Relaxed structures: Fm-3m TaN(100) on I41/amd ScVO4(110)

6 cells of TaN(100) on 2 of ScVO4(110), with [011] along [001]; the film is strained by +2.9% and −1.4% in the plane and +0.0% along its normal. The learned potential PET-MAD placed the film on the substrate, for up to three pairs of terminations. DFT then relaxed up to 6 Å on each side of the interface, with the rest of the substrate held and the rest of the film rigid, and the same atoms of each slab alone.

The interface (36 N, 64 O, 16 Sc, 36 Ta and 16 V atoms), relaxed in r2SCAN+rVV10:
168
Lattice="3.2922 5.1561 0 -8.0754 5.1561 0 0 0 46.08" pbc="T T F"
O -1.333 1.105 7.114
O -1.035 4.062 7.11
O -3.725 6.261 7.114
O -3.426 9.218 7.11
V -1.192 2.584 7.948
V -3.584 7.74 7.948
Sc -5.231 5.165 8.206
Sc 0.453 5.165 8.206
O -2.611 2.284 8.918
O 0.211 2.877 8.935
O -5.003 7.44 8.918
O -2.18 8.033 8.935
O -3.781 4.738 9.571
O 1.903 4.738 9.571
O -6.685 5.58 9.569
O -1.001 5.58 9.569
Sc -4.035 2.58 10.418
Sc -6.427 7.736 10.418
V 0.002 0.001 10.474
V -2.39 5.157 10.474
O -0.193 1.397 11.401
O -2.193 3.754 11.391
O -2.585 6.553 11.401
O -4.584 8.91 11.391
O -5.047 3.737 11.933
O 0.637 3.737 11.933
O -5.417 6.574 11.93
O 0.267 6.574 11.93
Sc -1.196 2.578 12.858
V -5.234 5.156 12.858
V 0.45 5.156 12.858
Sc -3.587 7.734 12.858
O -6.602 4.733 13.783
O -0.918 4.733 13.783
O -3.865 5.579 13.783
O 1.818 5.579 13.783
O 0.278 2.155 14.328
O -2.67 3.001 14.328
O -2.114 7.311 14.328
O -5.061 8.157 14.328
Sc 0 0 15.253
V -4.038 2.578 15.253
V 1.646 2.578 15.253
Sc -2.392 5.156 15.253
O -4.229 3.997 16.178
O 1.454 3.997 16.178
O -6.237 6.315 16.178
O -0.554 6.315 16.178
O -1.004 1.159 16.723
O -1.388 3.997 16.723
O -3.396 6.315 16.723
O -3.779 9.153 16.723
V -1.196 2.578 17.648
Sc -5.234 5.156 17.648
Sc 0.45 5.156 17.648
V -3.587 7.734 17.648
O -2.564 2.155 18.574
O 0.172 3.001 18.574
O -4.955 7.311 18.574
O -2.219 8.157 18.574
O -3.76 4.733 19.118
O 1.924 4.733 19.118
O -6.707 5.579 19.118
O -1.023 5.579 19.118
V 0 0 20.044
Sc -4.038 2.578 20.044
Sc 1.646 2.578 20.044
V -2.392 5.156 20.044
O -2.224 3.717 20.948
O -0.208 1.424 20.982
O -2.572 6.578 20.962
O -4.58 8.898 20.992
O 0.652 3.851 21.418
O -5.006 3.695 21.534
O -5.432 6.53 21.469
O 0.202 6.625 21.597
V -5.188 5.144 22.395
V 0.387 5.154 22.433
Sc -1.303 2.58 22.456
Sc -3.531 7.704 22.456
O -1.074 4.702 23.2
O -3.764 5.585 23.223
O -6.552 4.673 23.338
O 1.779 5.643 23.377
O 0.32 2.515 23.76
O -5.019 7.947 23.935
O -2.213 7.304 24.224
O -2.591 2.977 24.321
Sc -4.859 10.036 24.523
Sc -2.415 5.124 24.735
V -6.498 7.623 24.858
V -0.798 7.731 25.146
O -4.342 4.362 25.59
O -0.59 5.896 25.602
O -7.08 6.148 25.738
O 1.876 3.973 25.782
N -0.867 7.704 27.169
N -2.482 5.096 27.39
N 1.81 6.029 27.642
N -3.538 9.306 27.641
N 0.067 3.367 27.721
Ta -4.579 4.599 27.675
Ta -0.417 5.648 27.662
N -5.123 6.824 27.674
Ta -2.055 2.926 27.842
Ta 2.17 3.882 27.822
Ta -7.27 6.285 27.803
Ta -2.95 7.259 27.834
Ta -2.612 5.1 29.719
Ta -0.905 7.674 29.749
Ta -6.881 4.394 29.821
Ta 1.716 5.83 29.839
Ta -5.383 6.75 29.823
N -1.968 2.933 29.932
Ta 0.242 3.503 29.852
N -3.13 7.268 29.926
N 0.506 1.326 30.043
N -4.724 4.66 29.998
N -0.458 5.533 29.989
N -5.629 8.889 30.053
N -2.504 5.066 31.949
N -0.86 7.646 31.937
N 0.191 3.355 32.039
N 1.831 5.929 32.031
N -5.178 6.767 32.019
N -3.522 9.359 32.018
Ta 0.711 1.201 32.229
Ta -1.972 2.928 32.242
Ta 2.394 3.765 32.248
Ta -4.639 4.614 32.243
Ta -0.341 5.506 32.23
Ta -3.004 7.207 32.24
Ta -0.17 3.563 34.22
Ta -2.862 5.281 34.22
Ta 1.476 6.141 34.22
Ta -5.553 7 34.22
Ta -1.216 7.859 34.22
Ta -3.907 9.578 34.22
N 0.343 1.42 34.402
N -2.348 3.139 34.402
N 1.99 3.998 34.402
N -5.04 4.858 34.402
N -0.702 5.717 34.402
N -3.394 7.436 34.402
N -0.08 3.51 36.413
N -2.772 5.229 36.413
N 1.566 6.088 36.413
N -5.464 6.948 36.413
N -1.126 7.807 36.413
N -3.818 9.526 36.413
Ta 0.437 1.366 36.652
Ta -2.255 3.084 36.652
Ta 2.083 3.944 36.652
Ta -4.947 4.803 36.652
Ta -0.609 5.663 36.652
Ta -3.301 7.381 36.652
Ta -0.213 3.585 38.572
Ta -2.905 5.304 38.572
Ta 1.433 6.163 38.572
Ta -5.597 7.023 38.572
Ta -1.259 7.882 38.572
Ta -3.951 9.601 38.572
N 0.312 1.435 38.923
N -2.38 3.154 38.923
N 1.958 4.013 38.923
N -5.072 4.873 38.923
N -0.734 5.732 38.923
N -3.426 7.451 38.923

The strained slab of Fm-3m TaN(100) alone (36 N and 36 Ta atoms), relaxed in r2SCAN+rVV10:
72
Lattice="3.2922 5.1561 0 -8.0754 5.1561 0 0 0 25.6" pbc="T T F"
N -2.434 5.03 6.997
N -0.795 7.619 6.99
N -5.098 6.774 7.147
N 0.225 3.307 7.171
N 1.905 5.93 7.157
N -3.483 9.302 7.15
Ta -1.971 2.913 7.448
Ta -2.905 7.147 7.445
Ta 2.399 3.773 7.507
Ta -4.551 4.571 7.46
Ta -0.313 5.503 7.469
Ta -7.247 6.3 7.51
Ta 0.288 3.47 9.437
Ta -6.782 4.334 9.434
Ta -2.498 5.068 9.368
Ta 1.777 5.811 9.435
Ta -5.268 6.699 9.434
Ta -0.835 7.654 9.369
N -1.902 2.887 9.537
N -3.045 7.244 9.537
N 0.595 1.288 9.615
N -4.615 4.61 9.617
N -0.394 5.544 9.621
N -5.577 8.86 9.63
N 0.296 3.307 11.618
N -2.405 5.019 11.571
N 1.921 5.874 11.615
N -5.093 6.722 11.612
N -0.758 7.597 11.572
N -3.425 9.313 11.61
Ta -7.273 6.305 11.85
Ta -1.868 2.867 11.853
Ta -4.54 4.57 11.868
Ta -0.24 5.445 11.858
Ta -2.916 7.157 11.852
Ta -5.58 8.87 11.861
Ta -0.072 3.526 13.826
Ta -2.764 5.245 13.826
Ta 1.574 6.104 13.826
Ta -5.456 6.963 13.826
Ta -1.118 7.823 13.826
Ta -3.81 9.542 13.826
N 0.441 1.384 14.008
N -2.251 3.103 14.008
N 2.087 3.962 14.008
N -4.943 4.821 14.008
N -0.605 5.681 14.008
N -3.297 7.399 14.008
N 0.017 3.474 16.019
N -2.675 5.192 16.019
N 1.663 6.052 16.019
N -5.366 6.911 16.019
N -1.028 7.771 16.019
N -3.72 9.489 16.019
Ta 0.534 1.329 16.258
Ta -2.158 3.048 16.258
Ta 2.18 3.907 16.258
Ta -4.85 4.767 16.258
Ta -0.512 5.626 16.258
Ta -3.204 7.345 16.258
Ta -0.116 3.549 18.178
Ta -2.808 5.267 18.178
Ta 1.53 6.127 18.178
Ta -5.5 6.986 18.178
Ta -1.162 7.845 18.178
Ta -3.854 9.564 18.178
N 0.409 1.399 18.529
N -2.283 3.118 18.529
N 2.055 3.977 18.529
N -4.974 4.836 18.529
N -0.636 5.696 18.529
N -3.328 7.414 18.529
